Relaxed surfaces of Ti4NiAl11 (P4mm)

Miller indices refer to the conventional cell with roughly a = 3.9 Å, c = 16.4 Å. A slab's termination, or an adsorbate's site, needn't be the most stable one. Unless it was free, the lattice is the bulk crystal's, which may come from another functional.

A (001) slab (22 Al, 2 Ni and 8 Ti atoms, net moment 0.8 μB), relaxed in r2SCAN with the first 20 atoms held:
32
Lattice="3.8791 0 0 0 3.8791 0 0 0 45.0251" pbc="T T F"
Al 1.94 0 13.62
Al 0 1.94 13.62
Al 0 0 15.664
Ti 1.94 1.94 15.795
Al 1.94 0 17.77
Al 0 1.94 17.77
Ni 0 0 19.621
Ti 1.94 1.94 19.566
Al 1.94 0 21.494
Al 0 1.94 21.494
Al 1.94 1.94 23.531
Ti 0 0 23.741
Al 1.94 0 25.668
Al 0 1.94 25.668
Ti 0 0 27.631
Al 1.94 1.94 27.73
Al 1.94 0 29.801
Al 0 1.94 29.801
Al 0 0 31.845
Ti 1.94 1.94 31.976
Al 1.94 1.94 7.358
Ti 0 0 7.623
Al 1.94 0 9.478
Al 0 1.94 9.478
Ti 0 0 11.443
Al 1.94 1.94 11.56
Al 1.94 0 33.969
Al 0 1.94 33.969
Ni 0 0 35.737
Ti 1.94 1.94 35.784
Al 1.94 0 37.578
Al 0 1.94 37.578

A (114) slab (110 Al, 10 Ni and 40 Ti atoms), relaxed in r2SCAN with the first 32 atoms held:
160
Lattice="5.4859 0 0 0 39.1001 0 0 0 23.9878" pbc="T T F"
Ti 0 2.103 11.944
Al 1.371 4.468 11.891
Al 4.114 4.468 11.891
Al 2.743 6.924 11.899
Ti 2.743 11.857 11.929
Ti 0 21.653 11.944
Al 1.371 24.018 11.891
Al 4.114 24.018 11.891
Al 2.743 26.474 11.899
Ti 2.743 31.407 11.929
Ni 2.743 2.148 11.974
Ti 0 7.098 12.017
Al 1.371 9.462 11.963
Al 4.114 9.462 11.963
Al 0 11.938 11.985
Al 1.371 14.422 12.012
Al 4.114 14.422 12.012
Al 0 16.884 12.024
Ni 2.743 21.698 11.974
Ti 0 26.648 12.017
Al 1.371 29.012 11.963
Al 4.114 29.012 11.963
Al 0 31.488 11.985
Al 1.371 33.972 12.012
Al 4.114 33.972 12.012
Al 0 36.434 12.024
Ti 2.743 16.992 12.097
Al 1.371 19.396 12.071
Al 4.114 19.396 12.071
Ti 2.743 36.542 12.097
Al 1.371 38.946 12.071
Al 4.114 38.946 12.071
Al 2.743 10.161 7.228
Al 1.372 12.605 7.191
Al 4.114 12.605 7.191
Al 2.743 29.711 7.228
Al 1.372 32.155 7.191
Al 4.114 32.155 7.191
Al 0 0.335 7.315
Al 1.337 2.798 7.315
Al 4.149 2.798 7.315
Al 1.355 7.731 7.334
Al 4.131 7.731 7.334
Al 0 15.09 7.309
Al 0 19.885 7.315
Al 1.337 22.348 7.315
Al 4.149 22.348 7.315
Al 1.355 27.281 7.334
Al 4.131 27.281 7.334
Al 0 34.64 7.309
Ti 0 5.184 7.454
Ti 2.743 14.95 7.507
Al 1.406 17.508 7.504
Al 4.079 17.508 7.504
Ti 0 24.734 7.454
Ti 2.743 34.5 7.507
Al 1.406 37.059 7.504
Al 4.079 37.059 7.504
Ti 0 10.194 7.566
Ti 0 29.744 7.566
Ti 2.743 0.44 7.673
Ti 2.743 19.99 7.673
Ni 2.743 5.81 7.805
Ni 2.743 25.36 7.805
Ti 2.743 3.717 9.489
Ti 2.743 23.267 9.489
Al 1.39 11.052 9.649
Al 4.096 11.052 9.649
Al 1.39 30.602 9.649
Al 4.096 30.602 9.649
Ni 0 3.718 9.662
Al 1.324 6.062 9.697
Al 4.161 6.062 9.697
Al 0 8.532 9.676
Ti 0 13.425 9.668
Al 2.743 13.473 9.706
Al 1.365 15.941 9.744
Al 4.121 15.941 9.744
Ni 0 23.268 9.662
Al 1.324 25.612 9.697
Al 4.161 25.612 9.697
Al 0 28.082 9.676
Ti 0 32.975 9.668
Al 2.743 33.023 9.706
Al 1.365 35.491 9.744
Al 4.121 35.491 9.744
Al 1.359 1.42 9.77
Al 4.126 1.42 9.77
Ti 2.743 8.638 9.765
Al 2.743 18.396 9.794
Al 1.359 20.97 9.77
Al 4.126 20.97 9.77
Ti 2.743 28.188 9.765
Al 2.743 37.946 9.794
Ti 0 18.528 9.865
Ti 0 38.078 9.865
Al 1.379 2.93 14.16
Al 4.107 2.93 14.16
Al 0 5.427 14.179
Ti 0 10.319 14.154
Al 2.743 10.416 14.232
Al 1.379 22.48 14.16
Al 4.107 22.48 14.16
Al 0 24.978 14.179
Ti 0 29.869 14.154
Al 2.743 29.966 14.232
Ti 2.743 0.535 14.261
Ni 0 0.6 14.252
Ti 2.743 5.53 14.283
Al 1.356 7.895 14.274
Al 4.13 7.895 14.274
Al 1.368 12.902 14.276
Al 4.118 12.902 14.276
Ti 0 15.41 14.338
Al 2.743 15.375 14.301
Ni 0 20.15 14.252
Ti 2.743 20.085 14.261
Ti 2.743 25.08 14.283
Al 1.356 27.445 14.274
Al 4.13 27.445 14.274
Al 1.368 32.452 14.276
Al 4.118 32.452 14.276
Al 2.743 34.925 14.301
Ti 0 34.96 14.338
Al 1.356 17.811 14.368
Al 4.13 17.811 14.368
Al 1.356 37.361 14.368
Al 4.13 37.361 14.368
Ni 2.743 18.681 16.321
Ni 2.743 38.231 16.321
Ti 0 3.994 16.405
Ti 2.743 8.775 16.355
Ti 0 23.544 16.405
Ti 2.743 28.325 16.355
Al 1.342 1.415 16.465
Al 4.144 1.415 16.465
Al 2.743 3.796 16.515
Al 1.406 11.309 16.495
Al 4.08 11.309 16.495
Ti 2.743 13.892 16.505
Ti 0 18.616 16.522
Al 1.342 20.965 16.465
Al 4.144 20.965 16.465
Al 2.743 23.346 16.515
Al 1.406 30.859 16.495
Al 4.08 30.859 16.495
Ti 2.743 33.442 16.505
Ti 0 38.166 16.522
Al 1.372 6.382 16.71
Al 4.114 6.382 16.71
Al 0 8.845 16.69
Al 0 13.759 16.709
Al 1.408 16.296 16.746
Al 4.078 16.296 16.746
Al 1.372 25.932 16.71
Al 4.114 25.932 16.71
Al 0 28.395 16.69
Al 0 33.309 16.709
Al 1.408 35.846 16.746
Al 4.078 35.846 16.746

A (113) slab (110 Al, 10 Ni and 40 Ti atoms), relaxed in r2SCAN with the first 58 atoms held:
160
Lattice="5.4859 0 0 0 36.3064 0 0 0 26.5413" pbc="T T F"
Al 0 9.529 11.184
Al 2.743 27.682 11.184
Ti 2.743 9.716 11.28
Ti 0 27.87 11.28
Al 1.371 7.092 11.483
Al 4.114 7.092 11.483
Al 1.371 25.245 11.483
Al 4.114 25.245 11.483
Ti 2.743 4.752 11.832
Ti 0 22.905 11.832
Ni 0 4.8 11.856
Ni 2.743 22.953 11.856
Al 1.371 2.528 12.24
Al 4.114 2.528 12.24
Al 1.371 20.682 12.24
Al 4.114 20.682 12.24
Al 2.743 0.03 12.508
Al 0 18.183 12.508
Ti 0 0.146 12.567
Ti 2.743 18.299 12.567
Al 1.371 15.739 12.804
Al 4.114 15.739 12.804
Al 1.371 33.892 12.804
Al 4.114 33.892 12.804
Ti 2.743 13.184 13.043
Ti 0 31.337 13.043
Al 0 13.271 13.087
Al 2.743 31.424 13.087
Al 1.371 10.812 13.375
Al 4.114 10.812 13.375
Al 1.371 28.965 13.375
Al 4.114 28.965 13.375
Al 2.743 8.285 13.629
Al 0 26.439 13.629
Ti 0 8.473 13.724
Ti 2.743 26.626 13.724
Al 1.371 5.848 13.928
Al 4.114 5.848 13.928
Al 1.371 24.001 13.928
Al 4.114 24.001 13.928
Ti 0 3.508 14.277
Ni 2.743 3.557 14.301
Ni 0 21.71 14.301
Ti 2.743 21.661 14.277
Al 1.371 1.285 14.685
Al 4.114 1.285 14.685
Al 1.371 19.438 14.685
Al 4.114 19.438 14.685
Al 2.743 16.94 14.953
Ti 0 17.056 15.012
Al 0 35.093 14.953
Ti 2.743 35.209 15.012
Al 1.371 14.496 15.249
Al 4.114 14.496 15.249
Al 1.371 32.649 15.249
Al 4.114 32.649 15.249
Ti 0 11.94 15.488
Ti 2.743 30.093 15.488
Al 1.414 4.945 7.384
Al 4.072 4.945 7.384
Al 1.329 23.098 7.384
Al 4.157 23.098 7.384
Al 2.743 2.479 7.458
Al 0 20.632 7.458
Ti 0 2.567 7.804
Ti 2.743 20.72 7.804
Al 1.34 0.09 7.942
Al 4.146 0.09 7.942
Al 1.403 18.244 7.942
Al 4.083 18.244 7.942
Al 0 15.801 8.054
Al 2.743 33.954 8.054
Al 1.371 13.307 8.246
Al 4.115 13.307 8.246
Al 1.372 31.46 8.246
Al 4.114 31.46 8.246
Ti 2.743 15.688 8.265
Ti 0 33.841 8.265
Al 2.743 10.858 8.593
Al 0 29.011 8.593
Ti 0 10.946 8.911
Ti 2.743 29.1 8.911
Al 1.361 8.416 9.021
Al 4.125 8.416 9.021
Al 1.382 26.569 9.021
Al 4.104 26.569 9.021
Ni 2.743 6.231 9.23
Ni 0 24.385 9.23
Ti 0 6 9.398
Ti 2.743 24.153 9.398
Al 1.38 3.76 9.792
Al 4.106 3.76 9.792
Al 1.363 21.914 9.792
Al 4.123 21.914 9.792
Al 0 1.237 10.101
Al 2.743 19.39 10.101
Ti 2.743 1.381 10.156
Ti 0 19.535 10.156
Al 1.367 16.957 10.362
Al 4.119 16.957 10.362
Al 1.376 35.111 10.362
Al 4.11 35.111 10.362
Ti 0 14.447 10.603
Al 2.743 14.486 10.624
Al 0 32.639 10.624
Ti 2.743 32.6 10.603
Al 1.383 12.083 10.872
Al 4.103 12.083 10.872
Al 1.36 30.237 10.872
Al 4.126 30.237 10.872
Al 2.743 12.034 15.512
Al 0 30.187 15.512
Al 1.356 9.551 15.865
Al 4.13 9.551 15.865
Al 1.387 27.705 15.865
Al 4.099 27.705 15.865
Al 0 7.098 16.068
Ti 2.743 7.219 16.148
Al 2.743 25.251 16.068
Ti 0 25.373 16.148
Al 1.379 4.636 16.365
Al 4.107 4.636 16.365
Al 1.364 22.789 16.365
Al 4.122 22.789 16.365
Ti 2.743 2.251 16.739
Ti 0 20.404 16.739
Ni 0 2.33 16.773
Ni 2.743 20.483 16.773
Al 1.364 18.082 17.25
Al 4.122 18.082 17.25
Al 1.379 36.235 17.25
Al 4.106 36.235 17.25
Ti 2.743 15.752 17.359
Ti 0 33.906 17.359
Al 0 15.578 17.526
Al 2.743 33.731 17.526
Al 1.414 13.185 17.664
Al 4.072 13.185 17.664
Al 1.329 31.338 17.664
Al 4.157 31.338 17.664
Ti 2.743 10.674 17.827
Ti 0 28.828 17.827
Al 0 10.784 18.163
Al 2.743 28.937 18.163
Ti 0 5.967 18.46
Al 1.373 8.357 18.478
Al 4.113 8.357 18.478
Ti 2.743 24.12 18.46
Al 1.37 26.511 18.478
Al 4.116 26.511 18.478
Al 2.743 5.846 18.612
Al 0 23.999 18.612
Al 1.327 3.489 18.849
Al 4.158 3.489 18.849
Al 1.416 21.642 18.849
Al 4.07 21.642 18.849
Ni 2.743 1.467 18.852
Ni 0 19.621 18.852
Ti 0 1.121 19.158
Ti 2.743 19.275 19.158

A (112) slab (88 Al, 8 Ni and 32 Ti atoms, net moment 1.3 μB), relaxed in r2SCAN with the first 56 atoms held:
128
Lattice="5.4859 0 0 0 34.1714 0 0 0 27.6191" pbc="T T F"
Al 0 10.565 11.831
Al 0 27.65 11.831
Al 0 2.234 11.903
Ti 2.743 2.357 11.945
Ti 2.743 10.764 11.899
Al 0 19.32 11.903
Ti 2.743 19.443 11.945
Ti 2.743 27.85 11.899
Al 1.371 8.195 12.476
Al 4.114 8.195 12.476
Al 1.371 16.943 12.545
Al 4.114 16.943 12.545
Al 1.371 25.281 12.476
Al 4.114 25.281 12.476
Al 1.371 34.029 12.545
Al 4.114 34.029 12.545
Ti 2.743 14.448 13.148
Ti 2.743 31.533 13.148
Ti 2.743 5.929 13.156
Ni 0 5.981 13.173
Al 0 14.541 13.179
Ti 2.743 23.015 13.156
Ni 0 23.066 13.173
Al 0 31.626 13.179
Al 1.371 12.148 13.816
Al 4.114 12.148 13.816
Al 1.371 29.234 13.816
Al 4.114 29.234 13.816
Al 1.371 3.787 13.878
Al 4.114 3.787 13.878
Al 1.371 20.873 13.878
Al 4.114 20.873 13.878
Al 2.743 9.684 14.429
Al 2.743 26.77 14.429
Al 2.743 1.353 14.501
Ti 0 1.476 14.543
Ti 0 9.883 14.496
Al 2.743 18.439 14.501
Ti 0 18.562 14.543
Ti 0 26.969 14.496
Al 1.371 7.314 15.074
Al 4.114 7.314 15.074
Al 1.371 16.062 15.143
Al 4.114 16.062 15.143
Al 1.371 24.4 15.074
Al 4.114 24.4 15.074
Al 1.371 33.148 15.143
Al 4.114 33.148 15.143
Ti 0 13.567 15.745
Ti 0 30.653 15.745
Ti 0 5.048 15.754
Ni 2.743 5.1 15.771
Al 2.743 13.66 15.777
Ti 0 22.134 15.754
Ni 2.743 22.185 15.771
Al 2.743 30.746 15.777
Al 1.371 1.484 7.495
Al 4.115 1.484 7.495
Al 0 33.297 7.868
Ti 2.743 33.289 8.089
Al 1.369 30.939 8.398
Al 4.117 30.939 8.398
Al 1.404 5.606 8.755
Al 4.082 5.606 8.755
Al 2.743 3.215 9.117
Al 2.743 28.598 9.076
Al 2.743 20.083 9.175
Ti 0 3.174 9.339
Ti 0 20.212 9.432
Ti 0 28.726 9.385
Al 1.374 26.267 9.804
Al 4.112 26.267 9.804
Al 1.374 0.687 9.997
Al 4.112 0.687 9.997
Al 1.337 17.819 9.968
Al 4.149 17.819 9.968
Ti 0 23.903 10.45
Al 2.743 15.446 10.465
Ti 0 6.955 10.567
Ti 0 32.388 10.598
Al 2.743 32.46 10.596
Ni 2.743 6.731 10.694
Ti 0 15.34 10.662
Ni 2.743 24.404 10.713
Al 1.366 12.976 11.003
Al 4.12 12.976 11.003
Al 1.395 21.773 11.151
Al 4.091 21.773 11.151
Al 1.385 30.123 11.173
Al 4.101 30.123 11.173
Al 1.351 4.671 11.258
Al 4.135 4.671 11.258
Al 1.356 11.262 16.467
Al 4.13 11.262 16.467
Al 1.387 19.974 16.472
Al 4.099 19.974 16.472
Al 1.352 2.84 16.576
Al 4.134 2.84 16.576
Al 1.374 28.418 16.624
Al 4.112 28.418 16.624
Ti 2.743 0.55 17.035
Al 0 8.88 17.003
Ti 2.743 26.046 16.962
Ti 2.743 9.001 17.063
Ti 2.743 17.675 17.129
Al 0 25.939 17.13
Al 0 0.349 17.151
Al 0 17.488 17.397
Al 1.42 6.512 17.612
Al 4.066 6.512 17.612
Al 1.401 15.127 17.726
Al 4.085 15.127 17.726
Al 1.371 23.613 17.66
Al 4.115 23.613 17.66
Ni 0 21.368 18.135
Ni 0 4.578 18.256
Ti 2.743 12.657 18.256
Ti 2.743 21.434 18.304
Ti 2.743 4.125 18.41
Al 0 12.81 18.565
Al 1.332 19.299 19.037
Al 4.154 19.299 19.037
Al 1.371 10.442 19.228
Al 4.115 10.442 19.228
Ti 0 8.077 19.512
Al 2.743 8.025 19.749
Al 1.335 5.684 20.139
Al 4.151 5.684 20.139
